Relaxed crystal structures

AgAlSnTe4 (I-4), relaxed in PBEsol:
{"group": "I-4", "cell": {"a": 6.18, "c": 11.77}, "sites": [["Ag", "2a", 0, 0, 0], ["Al", "2c", 0, 0.5, 0.25], ["Sn", "2b", 0, 0, 0.5], ["Te", "8g", 0.2356, 0.2686, 0.644]]}

SrAl2Se4 (C2/c), relaxed in r2SCAN:
{"group": "C2/c", "cell": {"a": 13.094, "b": 6.095, "c": 10.92, "beta": 116.26}, "sites": [["Sr", "4e", 0, -0.1905, 0.25], ["Al", "8f", 0.2538, 0.8372, 0.133], ["Se", "8f", 0.2432, 0.2254, 0.1576], ["Se", "8f", 0.0913, 0.7431, -0.0772]]}
